Relaxed structures: I41/amd YSi2(103) on I41md NbP(103)

2 cells of YSi2(103) on 3 of NbP(103), with [010] along [3-1-1]; the film is strained by +4.1% and −2.0% in the plane and −0.4% along its normal. The learned potential PET-MAD placed the film on the substrate, for up to three pairs of terminations. DFT then relaxed up to 6 Å on each side of the interface, with the rest of the substrate held and the rest of the film rigid, and the same atoms of each slab alone.

The strained slab of I41/amd YSi2(103) alone (32 Si and 16 Y atoms), relaxed in r2SCAN+rVV10:
48
Lattice="1.6671 7.5827 0 -10.0029 0 0 0 0 25.6" pbc="T T F"
Si -8.836 0.338 7.214
Si -8.002 4.129 7.214
Si -2.982 1.117 7.754
Si -2.149 4.908 7.755
Y -6.321 1.801 8.009
Y -5.487 5.592 8.009
Si -3.648 3.241 8.45
Si -2.814 7.032 8.45
Y -0.332 2.608 8.632
Y 0.501 6.4 8.632
Si -8.427 0.248 9.458
Si -7.593 4.039 9.458
Si -5.317 3.573 10.136
Si -4.483 7.364 10.136
Si -0.263 0.586 10.916
Y -3.569 1.236 10.908
Si 0.57 4.377 10.916
Y -2.736 5.027 10.908
Si -0.984 2.718 11.64
Si -0.15 6.51 11.64
Y -7.622 2.04 11.711
Y -6.789 5.831 11.711
Si -4.991 3.467 12.448
Si -4.157 7.258 12.448
Si -2.757 3.06 13.178
Si -1.923 6.851 13.178
Y -0.912 0.693 13.894
Y -0.078 4.485 13.894
Si -7.613 0.031 13.954
Si -6.779 3.822 13.954
Si -8.285 2.157 14.648
Si -7.451 5.948 14.648
Y -5.004 1.505 14.699
Y -4.171 5.296 14.699
Si -2.351 2.947 15.454
Si -1.517 6.738 15.454
Si -0.049 2.488 16.167
Si 0.785 6.279 16.167
Y -8.207 0.139 16.993
Y -7.374 3.93 16.993
Si -4.024 3.281 17.151
Si -3.191 7.072 17.151
Y -2.175 0.934 17.619
Y -1.341 4.726 17.619
Si -5.565 1.624 17.801
Si -4.732 5.415 17.801
Si 0.328 2.4 18.428
Si 1.162 6.191 18.428
